Relaxed structures: BaHSI

In BaHSI, every S atom was replaced by O, Se or Te. Each began in the structure of BaHSI, and the atoms and the lattice relaxed within its symmetry.

BaHSI (P63mc), relaxed in MS-B86bl (VASP):
{"group": "P6_3mc", "cell": {"a": 5.344, "c": 11.732}, "sites": [["Ba", "2b", "1/3", "2/3", 0.9995], ["H", "2a", 0, 0, 0.1763], ["I", "2b", "1/3", "2/3", 0.3196], ["S", "2a", 0, 0, 0.0619]]}

BaHSI (P63mc), relaxed in LAK (VASP):
{"group": "P6_3mc", "cell": {"a": 5.287, "c": 11.454}, "sites": [["Ba", "2b", "1/3", "2/3", 0.9955], ["H", "2a", 0, 0, 0.1818], ["I", "2b", "1/3", "2/3", 0.3151], ["S", "2a", 0, 0, 0.0649]]}

BaHSI (P63mc), relaxed in LDA (SIESTA):
{"group": "P6_3mc", "cell": {"a": 5.123, "c": 10.84}, "sites": [["Ba", "2b", "1/3", "2/3", 0.9919], ["H", "2a", 0, 0, 0.1904], ["I", "2b", "1/3", "2/3", 0.3124], ["S", "2a", 0, 0, 0.0627]]}

BaHOI (P63mc), relaxed in PBEsol (VASP):
{"group": "P6_3mc", "cell": {"a": 4.454, "c": 11.769}, "sites": [["Ba", "2b", "1/3", "2/3", 0.0176], ["H", "2a", 0, 0, 0.1546], ["I", "2b", "1/3", "2/3", 0.3142], ["O", "2a", 0, 0, 0.071]]}

BaHOI (P63mc), relaxed in MS-B86bl (VASP):
{"group": "P6_3mc", "cell": {"a": 4.599, "c": 12.157}, "sites": [["Ba", "2b", "1/3", "2/3", 0.0196], ["H", "2a", 0, 0, 0.1497], ["I", "2b", "1/3", "2/3", 0.3186], ["O", "2a", 0, 0, 0.0695]]}

BaHOI (P63mc), relaxed in LAK (VASP):
{"group": "P6_3mc", "cell": {"a": 4.563, "c": 12.019}, "sites": [["Ba", "2b", "1/3", "2/3", 0.0186], ["H", "2a", 0, 0, 0.1521], ["I", "2b", "1/3", "2/3", 0.3155], ["O", "2a", 0, 0, 0.0712]]}

BaHOI (P63mc), relaxed in HSE06 (VASP):
{"group": "P6_3mc", "cell": {"a": 4.529, "c": 11.971}, "sites": [["Ba", "2b", "1/3", "2/3", 0.0188], ["H", "2a", 0, 0, 0.1513], ["I", "2b", "1/3", "2/3", 0.317], ["O", "2a", 0, 0, 0.0704]]}

BaHSeI (P63mc), relaxed in PBEsol (VASP):
{"group": "P6_3mc", "cell": {"a": 5.377, "c": 10.833}, "sites": [["Ba", "2b", "1/3", "2/3", 0.9869], ["H", "2a", 0, 0, 0.1967], ["I", "2b", "1/3", "2/3", 0.3137], ["Se", "2a", 0, 0, 0.0601]]}

BaHSeI (P63mc), relaxed in MS-B86bl (VASP):
{"group": "P6_3mc", "cell": {"a": 5.544, "c": 11.525}, "sites": [["Ba", "2b", "1/3", "2/3", 0.9937], ["H", "2a", 0, 0, 0.1866], ["I", "2b", "1/3", "2/3", 0.318], ["Se", "2a", 0, 0, 0.0591]]}

BaHSeI (P63mc), relaxed in LAK (VASP):
{"group": "P6_3mc", "cell": {"a": 5.485, "c": 11.244}, "sites": [["Ba", "2b", "1/3", "2/3", 0.9869], ["H", "2a", 0, 0, 0.1938], ["I", "2b", "1/3", "2/3", 0.3132], ["Se", "2a", 0, 0, 0.0634]]}

BaHSeI (P63mc), relaxed in HSE06 (VASP):
{"group": "P6_3mc", "cell": {"a": 5.458, "c": 11.195}, "sites": [["Ba", "2b", "1/3", "2/3", 0.9904], ["H", "2a", 0, 0, 0.1906], ["I", "2b", "1/3", "2/3", 0.3163], ["Se", "2a", 0, 0, 0.0601]]}

BaHTeI (P63mc), relaxed in PBEsol (VASP):
{"group": "P6_3mc", "cell": {"a": 5.734, "c": 10.006}, "sites": [["Ba", "2b", "1/3", "2/3", 0.9616], ["H", "2a", 0, 0, 0.2274], ["I", "2b", "1/3", "2/3", 0.3082], ["Te", "2a", 0, 0, 0.0602]]}

BaHTeI (P63mc), relaxed in MS-B86bl (VASP):
{"group": "P6_3mc", "cell": {"a": 5.902, "c": 11.027}, "sites": [["Ba", "2b", "1/3", "2/3", 0.9797], ["H", "2a", 0, 0, 0.2087], ["I", "2b", "1/3", "2/3", 0.3111], ["Te", "2a", 0, 0, 0.058]]}

BaHTeI (P63mc), relaxed in LAK (VASP):
{"group": "P6_3mc", "cell": {"a": 5.865, "c": 10.653}, "sites": [["Ba", "2b", "1/3", "2/3", 0.9676], ["H", "2a", 0, 0, 0.2189], ["I", "2b", "1/3", "2/3", 0.3087], ["Te", "2a", 0, 0, 0.0623]]}

BaHTeI (P63mc), relaxed in HSE06 (VASP):
{"group": "P6_3mc", "cell": {"a": 5.806, "c": 10.62}, "sites": [["Ba", "2b", "1/3", "2/3", 0.9725], ["H", "2a", 0, 0, 0.2149], ["I", "2b", "1/3", "2/3", 0.3106], ["Te", "2a", 0, 0, 0.0594]]}

BaHTeI (P63mc), relaxed in LDA (SIESTA) (doubtful: it relaxed to a cell whose proportions differ from the given one's by over 8%):
{"group": "P6_3mc", "cell": {"a": 5.763, "c": 9.083}, "sites": [["Ba", "2b", "1/3", "2/3", 0.9395], ["H", "2a", 0, 0, 0.2473], ["I", "2b", "1/3", "2/3", 0.3099], ["Te", "2a", 0, 0, 0.0608]]}

BaHSeI (P63mc), held on the lattice of BaHSI, relaxed in r2SCAN (VASP):
{"group": "P6_3mc", "cell": {"a": 5.26, "c": 11.372}, "sites": [["Ba", "2b", "1/3", "2/3", 0.9828], ["H", "2a", 0, 0, 0.1961], ["I", "2b", "1/3", "2/3", 0.3108], ["Se", "2a", 0, 0, 0.0677]]}

BaHSeI (P63mc), held on the lattice of BaHSI, relaxed in PBEsol (VASP):
{"group": "P6_3mc", "cell": {"a": 5.185, "c": 11.091}, "sites": [["Ba", "2b", "1/3", "2/3", 0.9813], ["H", "2a", 0, 0, 0.2002], ["I", "2b", "1/3", "2/3", 0.3088], ["Se", "2a", 0, 0, 0.0671]]}

BaHSeI (P63mc), held on the lattice of BaHSI, relaxed in MS-B86bl (VASP):
{"group": "P6_3mc", "cell": {"a": 5.344, "c": 11.738}, "sites": [["Ba", "2b", "1/3", "2/3", 0.9857], ["H", "2a", 0, 0, 0.1904], ["I", "2b", "1/3", "2/3", 0.3157], ["Se", "2a", 0, 0, 0.0655]]}

BaHSeI (P63mc), held on the lattice of BaHSI, relaxed in LAK (VASP):
{"group": "P6_3mc", "cell": {"a": 5.287, "c": 11.457}, "sites": [["Ba", "2b", "1/3", "2/3", 0.9816], ["H", "2a", 0, 0, 0.197], ["I", "2b", "1/3", "2/3", 0.3095], ["Se", "2a", 0, 0, 0.0693]]}

BaHSeI (P63mc), held on the lattice of BaHSI, relaxed in HSE06 (VASP):
{"group": "P6_3mc", "cell": {"a": 5.263, "c": 11.376}, "sites": [["Ba", "2b", "1/3", "2/3", 0.9836], ["H", "2a", 0, 0, 0.1948], ["I", "2b", "1/3", "2/3", 0.3125], ["Se", "2a", 0, 0, 0.0666]]}
